Relaxed structures: amorphous Ge24In19Te51S6

A learned potential made each cell by melting and quenching, and DFT then relaxed it at 0 K.

A cell of the glass, with its volume free (Ge23In18S6Te49), relaxed in r2SCAN+rVV10:
96
Lattice="14.5635 0 0 0 14.5635 0 0 0 14.5635" pbc="T T T"
Te 11.796 0.143 0.144
Ge 1.473 2.531 0.113
Te 4.848 11.312 0.459
In 2.84 13.252 0.589
Ge 7.445 7.197 0.669
Ge 5.433 1.998 0.784
Ge 3.975 6.32 0.781
Te 10.111 3.588 0.953
Te 11.934 6.935 1.184
Te 1.754 7.818 1.224
Te 8.871 9.367 1.225
Ge 7.651 4.682 1.355
Te 14.127 3.941 1.592
S 5.507 7.707 1.898
Te 3.638 4.183 2.33
Te 12.686 11.181 2.334
Te 1.348 0.048 2.527
In 10.199 1.062 2.516
Te 8.959 12.922 2.778
Ge 1.294 5.228 3.357
Te 5.162 14.277 3.364
In 12.372 8.484 3.471
In 0.352 12.289 3.786
Ge 6.779 3.406 3.865
Te 2.714 10.667 4.021
Te 12.673 0.824 4.065
Ge 10.826 11.671 4.158
Te 6.691 10.205 4.27
Te 8.09 5.81 4.436
S 8.674 2.012 4.477
In 5.896 7.547 4.496
Ge 3.519 1.707 4.607
Te 11.512 4.807 4.894
In 7.573 14.345 4.891
Ge 4.074 12.652 5.156
Te 14.393 7.911 5.272
Te 10.355 9.37 5.273
Te 1.076 3.517 5.535
Te 3.444 6.775 5.512
Ge 11.824 13.412 5.599
In 11.565 2.387 6.24
Te 5.457 2.706 6.294
Ge 5.785 11.357 6.371
Te 2.49 14.374 6.406
Te 13.994 12.282 6.457
In 2.602 9.276 6.588
Ge 13.675 5.15 6.767
Ge 9.566 6.128 6.756
Ge 13.194 9.526 7.172
Te 7.563 12.951 7.28
Te 10.496 0.086 7.428
In 3.313 4.363 7.367
S 13.198 3.039 8.138
Te 8.856 3.86 8.107
S 0.823 9.774 8.331
Te 4.657 10.177 8.282
Te 7.696 7.798 8.508
Te 11.804 7.029 8.767
In 3.678 0.164 8.952
Te 1.044 5.707 9.009
S 2.639 2.478 9.437
In 11.339 3.996 9.531
Te 5.026 5.299 9.626
Te 11.64 11.361 9.68
Te 6.173 1.134 9.779
Ge 9.812 8.86 9.757
Te 13.326 13.612 9.818
Ge 7.681 5.578 10.04
In 1.255 8.187 10.278
Te 3.169 12.614 10.697
Te 9.85 1.274 10.79
In 0.708 3.593 10.921
Ge 4.441 2.997 11.001
In 9.893 13.005 11.144
Ge 12.228 6.996 11.367
Te 7.403 11.602 11.421
Te 3.718 8.701 11.458
In 0.69 13.36 11.785
In 5.671 13.854 12.005
Te 12.561 4.508 12.087
Te 9.792 7.475 12.224
Te 13.932 8.685 12.296
Te 14.411 1.423 12.601
Ge 4.887 6.228 12.851
Te 2.182 4.643 13.085
S 6.651 7.753 13.212
Te 3.727 0.874 13.534
In 9.622 1.648 13.517
Te 6.429 3.906 13.625
Te 10.87 12.283 13.766
In 2.783 9.756 13.86
Te 0.621 11.665 14.079
Ge 11.041 9.046 14.218
Ge 7.888 11.802 14.229
Ge 14.49 6.093 14.356
Te 7.424 0.154 14.489

A cell of the glass, with its volume free (Ge25In20S6Te53), relaxed in r2SCAN+rVV10:
104
Lattice="14.9272 0 0 0 14.9272 0 0 0 14.9272" pbc="T T T"
In 8.512 9.664 0.016
Te 10.972 3.309 0.557
Te 3.926 7.711 0.712
Ge 9.153 5.358 0.803
Te 14.339 8.448 1.029
Te 6.309 11.182 1.036
Ge 12.398 5.459 1.418
Te 10.764 13.782 1.374
Te 14.721 14.163 1.41
Ge 12.922 12.023 1.583
Te 6.701 3.541 1.652
Te 2.528 2.247 1.804
In 1.93 9.387 1.817
Ge 2.184 5.02 1.937
Ge 8.425 1.306 2.198
Te 10.255 9.838 2.265
Te 2.858 11.954 2.543
S 7.229 7.72 2.553
Ge 8.345 11.923 2.907
Ge 5.6 9.363 3.039
In 4.965 2.012 3.3
Te 6.424 14.451 3.317
S 0.291 4.634 3.374
Te 9.99 5.671 3.42
Te 12.893 1.703 3.505
In 14.164 7.076 3.511
In 7.027 5.431 3.804
Te 4.034 5.829 4.077
Ge 9.077 8.175 4.07
Te 13.429 12.122 4.356
Ge 1.096 12.486 4.37
Te 1.611 8.367 4.608
Te 2.03 0.007 4.663
Te 8.898 2.261 4.721
Te 7.17 10.661 5.081
Ge 14.839 1.518 5.169
Te 12.153 7.879 5.298
Ge 0.852 3.807 5.443
Te 9.992 13.287 5.389
In 11.309 0.92 5.702
Ge 4.578 11.537 5.686
Ge 7.689 0.011 5.783
In 14.28 9.62 5.833
Ge 3.25 4.331 6.035
Te 4.806 2.273 6.086
Te 7.25 5.528 6.642
Te 13.79 4.75 6.766
Te 1.459 11.691 6.823
S 13.822 0.608 6.976
Te 4.302 9.238 7.304
In 2.542 14.239 7.474
In 6.864 8.114 7.563
Te 5.261 13.434 7.69
Te 9.544 9.067 7.906
In 10.01 11.881 7.925
Te 10.882 2.156 8.324
Te 3.351 5.618 8.367
Te 1.853 1.861 8.451
Te 0.303 8.821 8.541
In 0.478 6.048 8.625
Ge 14.126 2.334 8.684
Te 8.182 2.19 8.862
Te 12.673 12.126 8.906
In 4.543 11.155 9.367
In 8.28 4.995 9.629
Ge 12.744 9.431 9.646
Te 8.58 13.5 9.624
Te 10.927 6.035 9.917
S 6.516 6.928 9.897
In 11.135 14.618 10.071
Te 5.179 1.467 10.369
Te 2.152 12.197 10.357
In 3.05 3.573 10.527
Ge 10.223 8.611 10.529
Te 13.717 0.703 10.978
Te 0.331 4.721 11.127
Ge 7.719 8.377 11.196
Te 6.583 10.793 11.228
S 3.447 8.269 11.79
In 1.5 9.955 11.917
In 7.555 1.652 12.036
Ge 4.692 14.18 12.017
Ge 13.257 3.093 12.065
Te 13.807 8.869 12.098
Te 8.088 4.354 12.525
Te 2.264 0.315 12.609
Te 10.114 0.553 12.723
In 10.961 4.642 12.664
Te 4.216 4.715 12.912
Te 13.368 12.736 12.866
Te 9.973 11.155 12.977
Ge 2.397 6.823 13.439
Ge 4.826 9.479 13.493
Te 6.989 7.632 13.643
Ge 12.483 10.473 14.117
In 1.031 13.064 14.077
In 3.76 2.193 14.197
Te 14.597 2.56 14.243
S 2.101 10.838 14.193
Ge 8.992 13.414 14.199
Te 6.018 0.469 14.255
Te 11.083 6.963 14.435
Ge 12.671 14.886 14.58
Te 14.771 5.286 14.866

A cell of the glass, with its volume free (Ge23In18S6Te49), relaxed in r2SCAN+rVV10:
96
Lattice="14.5394 0 0 0 14.5394 0 0 0 14.5394" pbc="T T T"
Te 9.974 13.443 0.136
Ge 0.193 0.986 0.181
Ge 4.575 10.819 0.312
Te 1.035 5.915 0.382
Te 13.716 9.47 0.725
Te 2.279 12.06 0.84
Te 12.538 2.438 0.906
In 11.518 7.677 0.916
Te 3.688 1.933 1.325
Te 9.131 9.018 1.648
Te 8.049 4.904 1.692
Te 13.95 13.389 1.67
Ge 11.248 0.062 2.187
Ge 6.9 7.349 2.38
Te 5.726 10.264 2.606
Ge 6.806 12.795 2.586
In 5.699 3.576 2.68
S 11.684 5.96 2.832
In 1.363 5.086 3.076
Te 4.189 5.938 3.153
Te 8.942 1.316 3.276
Te 1.815 2.26 3.329
In 14.07 10.106 3.548
In 10.064 3.961 3.609
Ge 10.792 12.351 3.646
Te 1.682 8.352 3.739
Te 4.412 13.667 3.713
Ge 3.026 11.101 4.094
Ge 13.518 5.567 4.227
Te 11.446 9.847 4.415
Te 12.755 2.99 4.613
Te 8.335 12.024 4.708
Te 0.621 12.524 4.651
Ge 7.388 7.078 5.121
Te 6.088 2.766 5.456
Te 11.957 13.77 5.708
In 9.169 0.113 5.924
Ge 4.777 0.406 5.928
Te 8.717 4.872 5.948
In 4.295 4.982 5.916
Ge 12.855 7.157 6.135
S 8.639 8.61 6.252
Ge 2.281 8 6.451
Te 1.631 4.79 6.635
S 5.709 6.917 6.728
Ge 10.327 7.137 6.762
Te 3.636 10.54 6.772
Te 2.393 0.495 7.033
S 0.014 8.709 6.953
Ge 12.239 11.358 6.974
Ge 12.393 3.11 7.209
In 1.509 12.237 7.305
Te 6.603 13.695 7.33
Te 9.898 2.313 7.795
Te 12.919 5.429 8.248
Te 9.917 11.985 8.355
Te 13.878 1.501 8.607
Te 6.632 10.011 8.704
Te 4.11 3.333 9.199
Te 13.979 11.988 9.241
Te 10.84 8.062 9.3
In 13.625 9.147 9.313
Ge 11.449 0.693 9.371
Te 3.473 7.375 9.43
Ge 1.884 4.995 9.451
In 6.313 7.241 9.526
Ge 2.909 0.94 9.807
Te 7.728 4.654 9.802
Ge 9.1 10.024 10.032
Te 5.488 14.437 10.006
Ge 10.977 12.995 10.615
In 5.43 11.617 10.723
S 2.907 11.357 10.962
S 8.824 13.88 11.09
Ge 5.958 3.063 11.289
In 2.55 8.907 11.611
Te 11.407 2.163 11.658
Te 14.477 8.031 11.682
Te 0.797 3.111 11.867
In 9.382 4.32 12.155
Te 7.67 7.642 12.216
Te 11.051 10.463 12.239
Te 14.128 14.042 12.337
Te 4.688 5.122 12.59
Te 4.28 0.485 12.717
Ge 9.528 0.652 12.756
In 2.22 13.109 12.759
Te 11.434 6.195 12.917
Te 6.564 11.953 13.372
In 8.594 9.942 13.564
In 13.514 4.373 13.661
Te 8.015 2.456 13.832
In 2.589 3.758 13.91
In 12.676 12.069 14.02
Ge 6.023 6.875 14.215
Te 3.73 8.424 14.156

A cell of the glass, with its volume free (Ge25In20S6Te53), relaxed in r2SCAN+rVV10:
104
Lattice="14.9096 0 0 0 14.9096 0 0 0 14.9096" pbc="T T T"
In 2.41 7.178 0.019
Te 2.609 10.032 0.018
Te 8.536 11.057 0.044
Te 4.822 2.948 0.328
Te 13.465 8.279 0.277
Ge 9.791 13.698 0.414
In 6.189 12.564 0.465
Ge 14.702 13.034 0.547
Te 14.884 2.734 0.665
Te 11.261 1.181 0.767
Te 12.03 12.231 1.592
Te 12.172 4.929 2.087
Te 8.202 3.924 2.228
Te 1.434 5.999 2.384
Te 4.258 0.162 2.494
Ge 13.91 6.908 2.469
Ge 9.55 6.395 2.57
Te 5.009 11.203 2.665
Te 0.964 10.799 2.948
Te 6.704 7.512 3.004
Te 8.677 14.036 3.213
Te 0.046 0.057 3.258
Ge 12.272 14.576 3.397
S 4.446 4.269 3.583
In 13.217 10.673 3.699
Te 9.267 10.038 3.801
Ge 6.453 5.093 3.915
In 8.977 1.83 4.054
Ge 3.588 13.126 4.233
In 4.789 1.905 4.562
Te 12.963 8.032 4.621
Ge 6.862 11.471 4.654
In 9.996 12.448 5.149
Te 3.634 8.207 5.229
Ge 6.103 9.068 5.161
Te 11.465 1.747 5.317
In 0.211 1.771 5.395
Te 14.478 4.569 5.49
Te 9.775 5.618 5.485
In 1.648 10.28 5.571
Te 12.727 12.714 5.606
Ge 2.456 4.83 5.754
In 9.45 8.367 6.087
Te 5.504 13.87 6.083
Te 7.183 2.219 6.223
Ge 7.295 4.888 6.237
Te 2.819 2.183 6.537
Te 1.421 12.79 6.972
S 7.094 8.358 7.173
Te 11.64 8.951 7.64
Ge 10.644 3.709 7.725
Te 0.57 8.643 7.679
Te 9.194 13.262 7.744
Ge 13.205 3.92 7.781
In 11.565 0.04 7.891
Te 14.16 1.404 8.109
Ge 3.327 8.244 8.123
Ge 7.326 10.665 8.123
In 3.889 13.3 8.286
Te 3.089 5.515 8.391
Ge 5.833 5.371 8.53
In 0.209 11.148 9.011
In 10.788 11.194 9.044
Te 9.765 5.953 9.25
S 6.085 3.3 9.408
Te 5.083 11.079 9.495
Te 14.413 5.321 9.589
Te 12.945 12.776 9.81
Te 10.701 1.95 9.975
Te 3.243 0.335 10.225
In 8.407 3.69 10.304
Te 8.664 9.949 10.466
In 12.163 6.579 10.691
Te 6.117 7.055 10.668
Ge 3.326 9.172 10.728
Te 7.276 14.553 10.792
S 1.807 11.048 10.991
Te 12.723 9.215 11.481
Ge 1.11 13.917 11.6
Te 2.182 3.461 11.815
Te 13.824 0.852 12.056
In 4.618 5.09 12.079
Te 1.554 7.111 12.224
Ge 5.078 0.093 12.329
In 8.016 12.101 12.263
Ge 9.009 0.771 12.608
Ge 5.542 2.646 12.66
Te 10.775 13.284 12.738
In 14.461 3.546 12.784
Te 11.848 4.628 12.818
In 0.444 9.709 12.77
Ge 4.359 9.933 12.953
S 5.277 12.017 13.003
Te 8.071 3.421 13.058
S 14.073 11.905 13.427
Te 6.363 8.426 13.637
Ge 11.924 10.936 13.899
Te 2.283 14.063 14.049
In 2.376 1.965 14.294
Ge 13.663 0.481 14.729
Te 9.346 7.146 14.735
Te 5.07 5.997 14.803
Ge 11.725 6.313 14.81
Te 7.426 0.209 14.881

A cell of the glass, with its volume free (Ge23In18S6Te49), relaxed in r2SCAN+rVV10:
96
Lattice="14.5425 0 0 0 14.5425 0 0 0 14.5425" pbc="T T T"
Te 7.426 1.924 0.381
Te 6.339 12.138 0.369
In 5.245 0.131 0.809
In 11.369 8.715 0.804
Te 2.295 11.174 0.813
Ge 2.218 2.064 1.027
Ge 10.152 5.182 1.024
In 5.682 5.945 1.033
Te 14.386 14.302 0.99
In 1.126 7.142 1.091
Te 10.359 13.334 1.433
Te 7.11 8.54 1.567
Te 0.1 4.542 1.801
Ge 14.201 11.403 1.853
Te 11.21 2.71 2.006
Ge 9.165 0.979 2.077
Te 4.198 3.448 2.374
S 14.233 8.764 2.446
Te 7.763 4.648 2.617
Te 3.58 7.284 2.564
Te 3.605 0.296 3.148
Ge 2.873 12.288 3.126
In 7.193 12.33 3.052
Te 10.911 7.131 3.153
Ge 8.269 7.101 3.338
Ge 2.413 5.042 3.724
Te 9.429 11.001 4.239
Te 7.756 0.402 4.26
Te 4.917 11.011 4.291
Ge 1.116 8.926 4.378
Te 0.837 11.682 4.641
Te 12.466 0.043 4.693
Te 13.725 4.196 5.344
In 10.042 13.542 5.483
Te 9.884 3.351 5.707
Te 7.498 7.153 5.899
Te 5.879 3.357 5.964
Ge 10.086 6.078 5.969
Te 13.671 8.364 6.305
Te 3.25 6.04 6.353
Ge 12.291 10.738 6.528
In 8.327 9.81 6.557
Te 1.761 1.527 6.732
In 4.529 12.363 6.77
In 13.689 0.11 7.196
Ge 12.023 3.787 7.225
Ge 7.844 2.123 7.271
In 1.247 4.358 7.3
S 5.461 0.033 7.672
Te 1.99 12.167 7.841
Ge 5.254 4.949 7.95
Te 6.198 10.588 8.214
Te 10.488 9.62 8.307
Te 9.493 13.827 8.284
Te 11.191 5.956 8.464
Ge 3.602 1.02 8.591
Te 13.334 12.194 8.602
In 0.161 7.622 8.934
Te 12.463 1.933 9.077
Te 2.893 8.298 9.113
S 8.354 3.365 9.206
S 0.228 5.159 9.412
In 6.932 13.051 9.579
Te 3.997 3.252 9.779
Te 7.102 7.268 9.761
Ge 10.834 11.973 9.837
Ge 2.591 13.719 9.846
Ge 0.503 2.297 10.385
In 9.359 1.626 10.798
Ge 11.891 4.742 10.907
Te 12.994 8.975 10.862
S 0.729 14.42 10.945
In 7.541 4.909 11.177
In 2.984 10.098 11.192
Te 4.415 12.504 11.312
Te 6.835 0.61 11.523
Ge 4.048 6.517 11.539
Te 8.434 11.407 11.609
Te 11.19 14.29 11.927
Ge 11.502 7.014 11.971
In 7.162 8.955 11.977
S 0.86 11.269 11.997
Te 9.83 3.894 12.542
Te 13.68 2.97 12.687
Te 1.586 6.439 12.86
Te 5.434 4.494 13.131
Te 4.603 8.683 13.192
Ge 14.411 9.45 13.185
Te 3.465 0.93 13.353
In 1.504 13.38 13.447
Ge 8.402 13.614 13.389
Te 9.301 7.725 13.474
Ge 1.288 3.944 14.002
Te 12.712 6.479 14.236
Te 12.37 11.042 14.151
In 12.006 0.792 14.446

A cell of the glass, with its volume free (Ge25In20S6Te53), relaxed in r2SCAN+rVV10:
104
Lattice="14.9942 0 0 0 14.9942 0 0 0 14.9942" pbc="T T T"
Ge 2.428 5.587 0.216
Ge 11.353 11.312 0.17
In 2.85 8.218 0.39
Te 13.097 1.258 0.718
Ge 4.255 13.698 0.698
Te 4.117 3.616 0.868
In 11.503 7.567 0.872
In 9.539 4.076 1.442
Ge 0.418 14.856 1.415
Te 6.474 0.23 1.56
Te 0.357 5.233 1.684
Ge 1.775 11.233 1.694
Te 7.351 5.675 1.816
Te 13.198 9.712 1.752
Ge 1.957 2.119 1.879
S 11.702 5.28 1.944
Te 6.712 10.3 2.13
Te 10.53 12.695 2.604
In 7.722 12.901 2.698
Te 9.721 1.684 2.947
Te 2.333 8.929 3.149
Te 3.213 13.028 3.101
S 9.873 8.248 3.522
In 12.436 0.795 3.631
S 3.381 1.392 3.674
In 4.795 3.659 3.676
In 11.406 10.233 3.854
Te 14.16 13.445 3.859
Ge 7.946 9.126 4.165
In 4.604 10.269 4.214
In 11.944 5.356 4.488
Te 13.671 7.535 4.743
Te 13.597 3.097 4.857
Te 6.065 7.452 4.927
Te 6.472 1.97 5.204
Ge 8.933 2.738 5.223
Te 3.259 5.436 5.151
Ge 1.711 1.958 5.259
Te 7.395 13.163 5.523
Te 9.377 5.257 5.558
Te 10.853 14.341 5.656
Ge 0.714 14.587 5.692
Ge 8.41 10.785 6.016
Ge 4.984 11.936 6.332
Te 11.047 10.597 6.651
Te 1.523 12.326 6.834
Ge 11.278 7.817 7.087
Te 10.088 1.448 7.221
In 14.965 7.134 7.192
Ge 12.903 2.766 7.494
Te 2.465 8.4 7.504
Te 3.068 1.617 7.642
Te 14.047 0.232 7.728
In 3.868 4.356 7.698
In 6.875 7.33 7.695
Te 6.627 10.347 7.897
Te 6.75 4.367 8.147
Te 0.168 4.511 8.278
Te 5.417 14.277 8.635
Te 9.354 7.711 9.121
Te 13.105 8.149 9.056
Ge 3.123 6.492 9.183
In 2.803 13.145 9.164
Ge 0.86 1.537 9.403
Te 9.651 12.763 9.427
Te 11.337 4.24 9.905
S 5.259 7.321 9.858
Ge 13.75 5.539 10.431
In 6.926 12.678 10.381
Ge 5.922 1.207 10.641
In 9.548 10.13 10.627
Te 2.882 10.679 10.664
In 6.31 5.092 10.826
S 1.564 14.651 10.791
S 8.364 1.416 10.919
Te 14.012 11.161 10.997
Te 12.592 1.03 11.22
Te 1.788 7.189 11.358
In 10.18 14.632 11.508
Te 4.11 3.549 11.705
In 4.858 8.961 11.806
In 14.223 13.873 11.799
Te 7.203 10.58 12.204
Te 0.203 3.298 12.291
Ge 10.534 4.984 12.272
Te 8.242 6.36 12.529
Te 5.509 14.26 12.517
Te 11.6 9.873 12.57
Ge 2.156 4.975 12.772
Ge 7.643 2.489 12.928
Ge 2.557 12.299 12.861
Ge 0.428 11.038 13.277
Te 12.564 6.204 13.487
Te 10.156 2.871 13.869
Te 9.54 13.658 14.046
Ge 7.446 0.231 14.079
Te 0.238 8.587 14.148
Te 5.571 7.655 14.239
Ge 6.443 5.033 14.331
Te 2.481 0.498 14.619
Te 9.545 9.116 14.63
Te 14.061 12.955 14.616
In 13.878 3.866 14.757
Te 3.885 10.887 14.753
